Relaxed structures from a DFT study of interstitial H near the interface of Al2O3 on GaN(0001)

They can include metastable forms and reference structures, such as a clean host or a free molecule. Learned potentials proposed many of the starting structures, and made any amorphous part.

A periodic cell (Al52Ga75H5N75O79, charge +1), relaxed in HSE06:
286
Lattice="11.4785 0 0 -0.4415 11.47 0 -0.3313 -0.3754 23.6772" pbc="T T T"
N 8.783 2.439 0.044
N 0.782 10.081 0.037
N 2.507 4.008 0.089
N 10.95 4.789 0.129
N 6.96 8.541 0.149
N 6.536 0.182 0.237
N 0.327 1.689 0.204
N 4.737 6.268 0.17
N 3.903 9.372 0.189
N 1.68 7.065 0.26
N 10.029 7.815 0.288
N 9.151 10.888 0.276
Ga 5.13 1.464 0.677
Ga 2.147 2.195 0.714
Ga 2.532 10.622 0.745
Ga 8.304 0.736 0.844
Ga 10.477 3.018 0.785
Ga 4.282 4.487 0.765
Ga 1.216 5.252 0.817
Ga 9.556 5.981 0.797
Ga 6.547 6.728 0.764
Ga 3.475 7.584 0.826
Ga 0.33 8.352 0.837
Ga 5.668 9.823 0.831
Ga 10.962 11.334 0.803
Ga 8.68 9.078 0.883
H 7.528 3.806 1.939
N 5.187 1.452 2.663
N 2.116 2.207 2.681
N 10.503 2.976 2.732
N 4.309 4.494 2.72
N 6.537 6.784 2.729
N 2.54 10.626 2.708
N 10.954 11.377 2.743
N 8.295 0.705 2.773
N 1.224 5.268 2.754
N 9.605 6.016 2.751
N 3.44 7.566 2.76
N 0.354 8.333 2.769
N 8.723 9.092 2.805
N 5.65 9.862 2.764
N 7.422 3.741 2.94
Ga 6.513 0.191 3.374
Ga 3.43 0.935 3.352
Ga 0.363 1.696 3.371
Ga 5.595 3.207 3.384
Ga 2.543 3.982 3.375
Ga 10.94 4.756 3.405
Ga 4.765 6.28 3.371
Ga 1.674 7.05 3.404
Ga 10.063 7.809 3.394
Ga 6.955 8.577 3.409
Ga 3.869 9.363 3.379
Ga 0.796 10.114 3.409
Ga 9.182 10.88 3.404
Ga 8.784 2.441 3.458
Ga 7.86 5.574 3.453
N 6.523 0.188 5.32
N 3.429 0.938 5.307
N 0.352 1.695 5.324
N 5.641 3.226 5.323
N 2.543 3.986 5.327
N 4.764 6.293 5.319
N 1.666 7.045 5.347
N 10.066 7.809 5.342
N 6.967 8.591 5.349
N 3.869 9.36 5.326
N 0.786 10.109 5.348
N 9.186 10.882 5.348
N 8.754 2.462 5.381
N 10.943 4.751 5.353
N 7.855 5.535 5.371
Ga 4.313 4.506 5.949
Ga -0.085 -0.083 6.002
Ga 8.291 0.67 5.992
Ga 5.188 1.444 5.97
Ga 2.11 2.202 5.985
Ga 10.526 2.965 6.012
Ga 7.41 3.74 5.981
Ga 1.228 5.264 6
Ga 9.625 6.033 6
Ga 6.525 6.81 5.982
Ga 3.434 7.571 5.961
Ga 0.348 8.325 5.996
Ga 8.749 9.092 5.982
Ga 5.636 9.874 5.966
Ga 2.546 10.631 5.983
N 8.296 0.667 7.933
N 5.178 1.451 7.909
N 2.101 2.202 7.941
N 7.417 3.742 7.919
N 4.314 4.515 7.884
N 9.615 6.024 7.937
N 6.54 6.82 7.915
N 3.429 7.577 7.906
N 0.35 8.316 7.945
N 8.768 9.092 7.928
N 5.635 9.885 7.91
N 2.536 10.632 7.928
N -0.071 -0.093 7.955
N 10.527 2.954 7.961
N 1.221 5.262 7.967
Ga 5.636 3.236 8.517
Ga 4.767 6.304 8.503
Ga 6.981 8.622 8.526
Ga 3.866 9.367 8.546
Ga 6.514 0.203 8.569
Ga 3.424 0.933 8.594
Ga 0.356 1.669 8.643
Ga 8.742 2.454 8.553
Ga 2.572 3.979 8.555
Ga 10.912 4.752 8.596
Ga 7.846 5.532 8.57
Ga 1.68 7.059 8.582
Ga 10.071 7.794 8.596
Ga 0.794 10.086 8.62
Ga 9.199 10.88 8.589
N 5.634 3.259 10.438
N 4.783 6.323 10.421
N 6.492 0.251 10.512
N 3.4 0.931 10.546
N 8.744 2.46 10.484
N 2.602 3.978 10.513
N 7.816 5.537 10.526
N 10.074 7.759 10.545
N 6.994 8.671 10.453
N 3.856 9.38 10.484
N 9.222 10.89 10.533
N 0.351 1.639 10.636
N 10.88 4.748 10.564
N 1.701 7.032 10.564
N 0.806 10.023 10.582
Ga 1.228 5.22 11.01
Ga 10.478 2.932 11.147
Ga 7.394 3.723 11.056
Ga 4.379 4.559 11.076
Ga 6.514 6.873 11.073
Ga 3.492 7.591 11.089
Ga 8.777 9.114 11.096
Ga 5.636 9.924 11.063
Ga 8.285 0.678 11.176
Ga 5.151 1.524 11.17
Ga 2.127 2.218 11.217
Ga 2.542 10.618 11.211
Ga 9.537 6.025 11.272
Ga 0.343 8.241 11.254
Ga -0.506 11.275 11.3
H 8.332 0.65 12.717
O 1.1 5.032 12.839
O 6.59 7.39 12.835
O 4.805 1.933 12.94
O 7.318 3.374 12.878
O 4.766 4.778 12.921
O 3.886 7.508 12.889
O 9.082 8.968 12.924
O 5.34 9.99 12.877
O 1.833 2.463 13.06
O 10.395 3.007 13.083
O 9.034 6.14 13.13
O -0.241 10.717 13.098
O 2.563 10.847 13.098
O 0.231 7.861 13.165
Al 5.6 3.307 13.737
Al 8.147 7.679 13.659
Al 0.504 3.596 13.79
Al 5.3 8.378 13.802
Al 8.727 2.9 13.88
Al 4.03 6.072 13.916
Al 0.838 6.383 13.934
Al 4.175 10.883 13.929
Al 10.577 9.211 14.06
Al 1.133 11.15 14.307
Al 2.824 2.409 14.546
O 8.658 1.339 14.768
O -0.294 5.24 14.82
O 2.426 6.203 14.758
Al 9.336 5.738 14.899
O 6.969 8.621 14.851
O 5.527 0.464 15.006
O 4.109 3.593 14.993
O 4.252 9.416 14.968
O 5.085 6.861 15.06
O 9.646 7.621 15.096
O 0.406 0.791 15.181
O 3.024 0.757 15.237
O 6.645 2.978 15.223
O 8.975 4.019 15.178
O 0.717 9.641 15.235
O 9.447 10.239 15.217
Al 10.137 0.492 15.38
O 1.332 3.155 15.378
Al 7.016 1.177 15.579
O 7.531 5.943 15.658
Al 7.963 9.637 15.934
Al 6.503 7.322 16.115
Al 7.464 4.222 16.275
Al 4.497 0.833 16.486
Al 2.419 6.478 16.506
Al 0.608 1.96 16.636
Al -0.166 5.038 16.616
O 7.262 11.094 16.55
Al 4.345 3.955 16.712
Al 4.066 9.148 16.651
O 2.579 8.207 16.844
O 10.325 1.381 16.886
O 0.759 6.439 16.93
Al 0.986 9.113 16.883
O 9.734 5.826 16.954
Al 9.623 7.61 16.99
O 7.976 8.275 17.078
O 6.142 1.432 17.195
O 3.813 2.363 17.27
O 5.329 8.057 17.347
O 5.919 4.519 17.353
O 3.241 5.208 17.41
O 10.785 8.879 17.425
O -0.074 3.522 17.508
O 3.978 10.746 17.453
O 8.502 3.822 17.767
Al 9.571 2.47 18.018
Al 7.145 0.364 18.058
O 1.513 1.414 18.144
O 1.562 9.857 18.47
Al 9.073 5.369 18.665
O 8.467 1.209 18.776
Al 3.201 2.29 18.913
O 9.7 7.23 19
Al 5.062 7.685 19.057
Al 10.266 9.279 19.097
Al 1.525 -0.035 19.211
Al 5.876 4.654 19.156
O 2.11 3.691 19.323
O 8.678 10.119 19.339
Al 4.081 10.654 19.341
O 5.904 10.816 19.259
O -0.631 11.003 19.274
Al 0.288 3.474 19.388
O 10.709 4.971 19.438
Al 2.918 5.323 19.353
O 4.639 6.017 19.407
O 3.743 8.821 19.429
O 10.544 2.193 19.521
O 1.68 6.651 19.471
Al 9.859 0.472 19.62
O 3.379 0.595 19.591
Al 1.941 8.452 19.65
O 4.819 3.262 19.655
O 7.526 5.219 19.667
Al -0.19 6.673 19.799
O 6.48 8.106 19.941
Al 7.107 9.691 19.857
O 0.114 8.507 20.076
O 1.559 -0.282 21.133
O 0.531 3.635 21.31
O 3.057 5.112 21.296
O 3.97 10.641 21.327
O 9.332 0.602 21.365
O 3.358 2.284 21.515
Al 5.135 3.004 21.465
O 9.01 3.897 21.539
O 5.791 4.82 21.515
Al 7.611 5.173 21.54
O 2.035 8.662 21.47
O 6.803 2.382 21.569
O 10.796 6.335 21.552
O 7.237 9.765 21.629
Al 3.138 0.454 21.671
O 8.024 6.939 21.7
O 4.818 7.658 21.748
O 10.025 9.258 21.74
Al 8.508 2.145 21.802
Al 0.468 9.587 21.762
Al 2.216 3.648 21.879
Al 10.634 4.557 21.926
Al 6.622 8.077 21.886
Al 4.459 5.921 21.984
Al 3.656 9.021 22.009
Al 9.63 7.528 22.139
Al 8.766 10.465 22.135
H 6.236 -0.248 22.896
H -0.016 1.294 22.863
H 1.344 6.717 22.92
N 3.07 0.509 23.65
N 5.135 2.847 23.595
Ga 6.955 3.275 23.576
N 7.514 5.096 23.659

A periodic cell (Al52Ga75H5N75O79, net moment 1 μB), relaxed in HSE06:
286
Lattice="11.4785 0 0 -0.4415 11.47 0 -0.3313 -0.3754 23.6772" pbc="T T T"
N 0.791 10.092 0.04
N 8.702 2.5 0.125
N 2.493 4.012 0.067
N 10.932 4.786 0.126
N 6.955 8.588 0.143
N 6.543 0.202 0.243
N 0.321 1.692 0.197
N 4.737 6.28 0.157
N 3.904 9.379 0.185
N 1.673 7.065 0.254
N 10.037 7.844 0.284
N 9.15 10.911 0.285
Ga 7.263 3.819 0.495
Ga 5.15 1.504 0.646
Ga 2.148 2.201 0.695
Ga 4.272 4.49 0.734
Ga 2.542 10.636 0.74
Ga 10.457 3.01 0.785
Ga 1.2 5.248 0.804
Ga 9.556 6.012 0.779
Ga 6.539 6.787 0.757
Ga 3.471 7.587 0.812
Ga 0.335 8.361 0.832
Ga 5.664 9.857 0.829
Ga 10.965 11.34 0.803
Ga 8.304 0.761 0.876
Ga 8.68 9.099 0.878
N 7.026 4.07 2.422
N 5.206 1.465 2.648
N 2.153 2.196 2.667
N 10.601 2.93 2.733
H 7.755 3.381 2.705
N 4.214 4.532 2.698
N 1.189 5.271 2.746
N 9.59 5.995 2.735
N 6.492 6.874 2.718
N 3.421 7.582 2.75
N 2.549 10.627 2.706
N 10.977 11.354 2.748
N 8.339 0.625 2.801
N 0.35 8.324 2.767
N 8.732 9.061 2.802
N 5.645 9.897 2.766
Ga 3.462 0.932 3.337
Ga 5.527 3.258 3.313
Ga 7.795 5.593 3.341
Ga 4.744 6.294 3.343
Ga 6.533 0.216 3.379
Ga 0.43 1.661 3.37
Ga 2.501 3.986 3.363
Ga 10.917 4.729 3.396
Ga 1.667 7.04 3.392
Ga 10.063 7.778 3.384
Ga 6.948 8.613 3.408
Ga 3.876 9.366 3.37
Ga 0.815 10.095 3.405
Ga 9.219 10.822 3.412
Ga 8.951 2.303 3.548
N 6.543 0.175 5.33
N 3.452 0.925 5.3
N 0.385 1.667 5.331
N 5.659 3.22 5.269
N 2.547 3.972 5.324
N 7.853 5.5 5.289
N 4.766 6.284 5.301
N 1.674 7.03 5.341
N 10.075 7.78 5.337
N 3.88 9.348 5.323
N 10.952 4.725 5.352
N 6.978 8.581 5.352
N 0.804 10.088 5.35
N 9.213 10.845 5.361
N 8.818 2.397 5.466
Ga 5.211 1.442 5.948
Ga 7.44 3.707 5.923
Ga 4.326 4.495 5.922
Ga 6.536 6.783 5.945
Ga 3.441 7.559 5.95
Ga 8.312 0.617 6.021
Ga 2.137 2.186 5.984
Ga 10.577 2.943 6.042
Ga 1.235 5.252 5.993
Ga 9.618 5.999 5.965
Ga 0.355 8.304 5.989
Ga 8.762 9.06 5.983
Ga 5.644 9.861 5.964
Ga 2.562 10.619 5.977
Ga -0.505 11.365 6.008
N 5.194 1.441 7.895
N 2.118 2.187 7.943
N 7.432 3.724 7.885
N 4.327 4.5 7.865
N 9.62 6.003 7.916
N 6.554 6.8 7.889
N 3.439 7.562 7.9
N 0.36 8.299 7.943
N 8.781 9.071 7.931
N 5.644 9.869 7.91
N 2.548 10.619 7.926
N -0.056 -0.109 7.963
N 8.308 0.636 7.957
N 10.555 2.939 7.985
N 1.231 5.25 7.964
Ga 8.755 2.437 8.536
Ga 5.653 3.226 8.498
Ga 2.586 3.968 8.546
Ga 4.782 6.289 8.486
Ga 6.99 8.602 8.515
Ga 3.876 9.351 8.541
Ga 6.52 0.187 8.569
Ga 3.443 0.921 8.588
Ga 10.922 4.742 8.596
Ga 7.854 5.511 8.552
Ga 1.691 7.045 8.577
Ga 10.079 7.769 8.588
Ga 0.808 10.068 8.619
Ga 9.216 10.855 8.597
Ga 0.377 1.65 8.653
N 5.645 3.249 10.423
N 4.795 6.311 10.409
N 7.002 8.658 10.446
N 6.497 0.24 10.512
N 3.412 0.919 10.542
N 8.753 2.449 10.475
N 2.613 3.969 10.507
N 7.826 5.524 10.515
N 10.083 7.742 10.541
N 3.865 9.367 10.48
N 9.235 10.874 10.538
N 0.362 1.625 10.643
N 10.888 4.739 10.565
N 1.711 7.02 10.56
N 0.818 10.008 10.583
Ga 7.404 3.71 11.047
Ga 1.237 5.209 11.01
Ga 10.486 2.921 11.144
Ga 4.391 4.549 11.069
Ga 6.525 6.862 11.068
Ga 3.503 7.578 11.082
Ga 8.786 9.098 11.093
Ga 5.644 9.912 11.061
Ga 8.295 0.665 11.169
Ga 5.161 1.517 11.166
Ga 2.14 2.208 11.214
Ga 2.553 10.606 11.211
Ga 9.543 6.013 11.276
Ga 0.352 8.226 11.255
Ga -0.494 11.26 11.304
H 8.336 0.635 12.709
O 1.104 5.029 12.841
O 6.598 7.385 12.83
O 4.808 1.939 12.932
O 7.321 3.37 12.871
O 4.77 4.774 12.917
O 3.896 7.502 12.882
O 9.088 8.96 12.921
O 5.342 9.987 12.875
O 1.844 2.462 13.051
O 10.398 3.004 13.082
O 9.04 6.135 13.135
O -0.233 10.706 13.098
O 2.567 10.837 13.098
O 0.235 7.851 13.164
Al 5.604 3.306 13.74
Al 8.153 7.674 13.663
Al 0.51 3.592 13.79
Al 5.307 8.376 13.802
Al 8.725 2.906 13.884
Al 4.037 6.069 13.914
Al 0.841 6.377 13.941
Al 4.177 10.881 13.934
Al 10.579 9.206 14.069
Al 1.137 11.141 14.314
Al 2.833 2.406 14.541
O 8.652 1.335 14.749
O -0.289 5.236 14.825
O 2.436 6.201 14.755
O 6.973 8.622 14.846
Al 9.338 5.74 14.915
O 5.526 0.471 15.004
O 4.118 3.59 15.001
O 4.261 9.415 14.969
O 5.092 6.862 15.055
O 9.644 7.628 15.1
O 0.416 0.785 15.178
O 3.033 0.753 15.228
O 6.651 2.981 15.22
O 8.969 4.025 15.178
O 0.711 9.626 15.235
O 9.445 10.252 15.21
Al 10.144 0.507 15.366
O 1.348 3.15 15.362
Al 7.017 1.176 15.578
O 7.528 5.948 15.663
Al 7.965 9.644 15.93
Al 6.505 7.329 16.121
Al 7.456 4.226 16.287
Al 4.494 0.843 16.494
Al 2.426 6.495 16.501
O 7.253 11.097 16.543
Al 0.618 1.98 16.636
Al -0.158 5.074 16.627
Al 4.342 3.957 16.731
Al 4.07 9.161 16.657
O 10.325 1.45 16.836
O 2.588 8.22 16.839
O 0.748 6.509 16.88
Al 0.972 9.087 16.886
O 9.731 5.832 16.95
Al 9.614 7.616 17.017
O 7.968 8.283 17.075
O 6.143 1.439 17.191
O 3.807 2.366 17.285
O 5.326 8.06 17.345
O 5.916 4.521 17.373
O 3.225 5.216 17.409
O 10.761 8.907 17.432
O -0.019 3.563 17.503
O 3.973 10.755 17.452
O 8.502 3.829 17.767
Al 9.555 2.467 18.018
Al 7.143 0.37 18.061
O 1.5 1.409 18.128
O 1.538 9.853 18.469
O 8.488 1.191 18.744
Al 9.057 5.369 18.68
Al 3.259 2.321 18.965
O 9.691 7.228 18.987
Al 5.058 7.696 19.061
Al 10.265 9.319 19.11
Al 1.522 -0.021 19.202
Al 5.875 4.657 19.202
O 5.897 10.813 19.243
O 2.111 3.695 19.341
O -0.642 11.036 19.302
Al 0.291 3.485 19.381
O 10.697 4.975 19.436
Al 2.916 5.329 19.367
O 4.631 6.031 19.411
O 3.73 8.825 19.419
O 8.676 10.133 19.364
Al 4.08 10.66 19.35
O 10.548 2.21 19.497
O 1.659 6.654 19.455
O 3.377 0.597 19.585
Al 9.85 0.515 19.678
O 4.78 3.288 19.661
O 7.528 5.232 19.683
Al 1.928 8.456 19.652
Al -0.212 6.676 19.811
O 6.473 8.13 19.939
Al 7.102 9.713 19.869
O 0.097 8.511 20.083
O 1.565 -0.281 21.131
O 6.717 2.126 21.345
O 0.513 3.643 21.303
O 3.038 5.138 21.295
O 3.963 10.633 21.318
O 9.306 0.653 21.413
O 3.35 2.283 21.506
Al 5.201 2.956 21.517
O 5.797 4.797 21.488
O 2.028 8.659 21.47
O 8.946 3.877 21.57
Al 7.597 5.179 21.608
O 10.763 6.326 21.552
O 7.23 9.789 21.636
Al 3.143 0.46 21.666
O 8.018 6.971 21.688
O 4.819 7.657 21.742
O 10.022 9.286 21.748
Al 0.466 9.6 21.767
Al 8.332 2.157 21.896
Al 2.211 3.651 21.853
Al 10.588 4.53 21.919
Al 6.62 8.099 21.884
Al 4.47 5.908 21.969
Al 3.653 9.017 22.006
Al 9.621 7.548 22.135
Al 8.756 10.499 22.143
H 6.271 -0.21 22.902
H -0.031 1.291 22.855
H 1.337 6.713 22.913
N 3.081 0.52 23.643
N 5.182 2.883 23.563
N 7.518 5.191 23.635

A periodic cell (Al52Ga75H5N75O79, net moment 1 μB), relaxed in HSE06:
286
Lattice="11.4785 0 0 -0.4415 11.47 0 -0.3313 -0.3754 23.6772" pbc="T T T"
N 7.866 5.505 0.041
N 0.794 10.09 0.036
N 8.748 2.458 0.112
N 2.513 4.025 0.05
N 10.954 4.789 0.124
N 6.541 0.176 0.238
N 0.346 1.692 0.2
N 4.751 6.266 0.17
N 6.965 8.558 0.152
N 3.909 9.363 0.186
N 1.686 7.071 0.257
N 10.048 7.836 0.29
N 9.159 10.893 0.28
Ga 5.156 1.491 0.657
Ga 2.176 2.203 0.692
Ga 7.365 3.744 0.668
Ga 4.31 4.463 0.738
Ga 2.547 10.624 0.735
Ga 10.482 3.012 0.772
Ga 1.225 5.251 0.795
Ga 9.579 6.008 0.801
Ga 6.558 6.753 0.77
Ga 3.485 7.574 0.819
Ga 0.343 8.362 0.834
Ga 5.671 9.831 0.828
Ga 10.971 11.342 0.798
Ga 8.304 0.734 0.852
Ga 8.688 9.088 0.882
H 3.895 2.683 1.612
N 5.202 1.432 2.685
N 2.099 2.201 2.692
N 10.502 2.977 2.724
N 7.399 3.732 2.672
N 4.314 4.508 2.727
N 1.231 5.267 2.741
N 6.537 6.791 2.731
N 2.544 10.626 2.704
N 10.956 11.375 2.741
N 8.297 0.693 2.779
N 9.616 6.019 2.752
N 3.44 7.57 2.757
N 0.357 8.334 2.769
N 8.728 9.093 2.805
N 5.654 9.854 2.764
Ga 5.649 3.221 3.341
Ga 6.525 0.176 3.377
Ga 3.434 0.933 3.352
Ga 0.342 1.696 3.367
Ga 8.728 2.488 3.37
Ga 2.548 3.984 3.368
Ga 10.945 4.753 3.386
Ga 7.845 5.502 3.359
Ga 4.77 6.289 3.364
Ga 1.677 7.047 3.393
Ga 10.063 7.806 3.389
Ga 6.963 8.569 3.405
Ga 3.872 9.363 3.372
Ga 0.8 10.115 3.401
Ga 9.185 10.884 3.399
N 6.526 0.18 5.324
N 3.428 0.936 5.308
N 0.348 1.693 5.324
N 8.743 2.471 5.327
N 5.648 3.226 5.298
N 2.543 3.986 5.324
N 10.947 4.75 5.34
N 7.853 5.517 5.311
N 4.764 6.294 5.316
N 1.668 7.043 5.341
N 10.067 7.808 5.34
N 6.972 8.588 5.348
N 3.87 9.359 5.324
N 0.789 10.107 5.346
N 9.19 10.881 5.347
Ga 5.192 1.447 5.949
Ga 4.319 4.502 5.927
Ga -0.083 -0.085 5.995
Ga 8.296 0.682 5.964
Ga 2.106 2.202 5.975
Ga 10.511 2.965 5.981
Ga 7.411 3.739 5.954
Ga 1.228 5.262 5.989
Ga 9.615 6.025 5.965
Ga 6.536 6.796 5.952
Ga 3.435 7.569 5.953
Ga 0.349 8.322 5.986
Ga 8.75 9.092 5.974
Ga 5.639 9.868 5.961
Ga 2.549 10.629 5.977
N 8.299 0.671 7.916
N 5.179 1.451 7.895
N 2.1 2.201 7.936
N 10.523 2.953 7.94
N 7.418 3.741 7.902
N 4.317 4.512 7.871
N 9.612 6.021 7.915
N 6.546 6.814 7.895
N 3.43 7.574 7.902
N 0.352 8.313 7.94
N 8.77 9.091 7.924
N 5.636 9.881 7.906
N 2.537 10.629 7.924
N -0.069 -0.095 7.95
N 1.221 5.261 7.96
Ga 8.742 2.454 8.539
Ga 5.638 3.236 8.502
Ga 2.575 3.979 8.542
Ga 4.773 6.301 8.488
Ga 6.983 8.617 8.514
Ga 3.868 9.365 8.539
Ga 6.516 0.203 8.553
Ga 3.427 0.932 8.582
Ga 0.353 1.67 8.628
Ga 10.909 4.749 8.578
Ga 7.848 5.529 8.557
Ga 1.681 7.057 8.575
Ga 10.071 7.789 8.583
Ga 0.795 10.083 8.613
Ga 9.199 10.88 8.577
N 5.635 3.258 10.428
N 4.787 6.321 10.411
N 6.995 8.67 10.445
N 6.492 0.251 10.499
N 3.402 0.929 10.537
N 8.745 2.459 10.474
N 2.604 3.979 10.503
N 7.819 5.535 10.518
N 10.075 7.755 10.536
N 3.857 9.378 10.479
N 9.223 10.888 10.524
N 0.349 1.638 10.625
N 10.88 4.746 10.552
N 1.703 7.031 10.558
N 0.808 10.02 10.577
Ga 7.395 3.721 11.047
Ga 1.227 5.218 11.003
Ga 10.478 2.932 11.141
Ga 4.381 4.558 11.069
Ga 6.518 6.873 11.067
Ga 3.496 7.589 11.081
Ga 8.78 9.111 11.088
Ga 5.637 9.925 11.057
Ga 8.286 0.676 11.165
Ga 5.152 1.524 11.162
Ga 2.127 2.217 11.201
Ga 2.544 10.616 11.207
Ga 9.539 6.023 11.27
Ga 0.344 8.237 11.251
Ga -0.504 11.272 11.294
H 8.323 0.641 12.705
O 1.097 5.034 12.834
O 6.596 7.393 12.829
O 4.802 1.938 12.934
O 7.318 3.373 12.87
O 4.766 4.776 12.918
O 3.895 7.512 12.881
O 9.087 8.966 12.917
O 5.338 9.998 12.873
O 1.842 2.463 13.04
O 10.397 3.008 13.078
O 9.041 6.14 13.131
O -0.237 10.712 13.091
O 2.564 10.839 13.094
O 0.233 7.855 13.16
Al 5.604 3.305 13.741
Al 8.153 7.678 13.659
Al 0.512 3.593 13.786
Al 5.307 8.387 13.801
Al 8.724 2.906 13.882
Al 4.039 6.078 13.91
Al 0.841 6.38 13.938
Al 4.173 10.893 13.936
Al 10.58 9.209 14.064
Al 1.136 11.138 14.309
Al 2.841 2.401 14.526
O 8.658 1.334 14.746
O -0.286 5.237 14.826
O 2.438 6.2 14.75
O 6.977 8.625 14.846
Al 9.342 5.742 14.911
O 5.533 0.474 15.006
O 4.125 3.582 15.001
O 4.264 9.423 14.97
O 5.093 6.868 15.053
O 9.646 7.628 15.099
O 0.423 0.784 15.177
O 3.044 0.75 15.221
O 6.659 2.979 15.219
O 8.973 4.026 15.175
O 0.713 9.624 15.231
O 9.451 10.253 15.21
Al 10.15 0.509 15.364
O 1.356 3.146 15.352
Al 7.026 1.175 15.581
O 7.532 5.948 15.661
Al 7.973 9.642 15.93
Al 6.509 7.329 16.118
Al 7.465 4.226 16.284
Al 4.502 0.843 16.495
Al 2.431 6.494 16.498
O 7.261 11.094 16.543
Al 0.63 1.981 16.633
Al -0.152 5.076 16.628
Al 4.347 3.956 16.728
Al 4.077 9.161 16.657
O 10.331 1.461 16.828
O 2.596 8.218 16.835
O 0.753 6.514 16.877
Al 0.977 9.082 16.883
O 9.736 5.829 16.956
Al 9.618 7.612 17.017
O 7.974 8.282 17.076
O 6.154 1.435 17.195
O 3.82 2.365 17.292
O 5.334 8.059 17.346
O 5.924 4.517 17.367
O 3.229 5.213 17.407
O 10.767 8.9 17.433
O 0.009 3.568 17.505
O 3.981 10.755 17.456
O 8.509 3.824 17.767
Al 9.556 2.459 18.021
Al 7.15 0.359 18.063
O 1.504 1.399 18.122
O 1.55 9.85 18.466
O 8.498 1.179 18.743
Al 9.065 5.361 18.692
Al 3.305 2.325 18.98
O 9.697 7.221 18.997
Al 5.072 7.685 19.06
Al 10.273 9.309 19.113
Al 1.529 -0.023 19.197
Al 5.895 4.645 19.194
O 5.909 10.795 19.242
O -0.634 11.025 19.301
Al 0.309 3.473 19.377
O 2.138 3.681 19.359
O 10.708 4.965 19.442
Al 2.931 5.327 19.369
O 4.651 6.018 19.408
O 3.742 8.814 19.417
O 8.684 10.121 19.368
Al 4.091 10.652 19.352
O 10.557 2.204 19.494
O 1.67 6.647 19.452
O 3.393 0.602 19.595
Al 1.939 8.45 19.648
Al 9.86 0.505 19.677
O 4.813 3.281 19.672
O 7.539 5.208 19.701
Al -0.2 6.669 19.813
O 6.49 8.106 19.943
Al 7.112 9.694 19.872
O 0.11 8.504 20.08
O 1.578 -0.285 21.123
O 6.742 2.102 21.335
O 0.531 3.63 21.3
O 3.052 5.145 21.293
O 3.978 10.618 21.312
O 9.321 0.634 21.41
O 3.405 2.286 21.538
Al 5.248 2.95 21.547
O 5.809 4.785 21.526
O 2.038 8.652 21.468
O 8.964 3.863 21.586
Al 7.605 5.136 21.648
O 10.778 6.319 21.554
O 7.241 9.762 21.64
Al 3.163 0.453 21.658
O 8.02 6.926 21.726
O 4.828 7.645 21.746
O 10.029 9.264 21.744
Al 2.235 3.65 21.84
Al 0.476 9.594 21.763
Al 8.35 2.14 21.902
Al 10.608 4.523 21.917
Al 6.63 8.073 21.891
Al 4.48 5.899 21.985
Al 3.662 9.006 22.007
Al 9.628 7.529 22.142
Al 8.767 10.48 22.138
H 6.249 -0.233 22.897
H -0.008 1.298 22.858
H 1.353 6.722 22.916
N 3.091 0.493 23.623
N 5.283 2.875 23.623
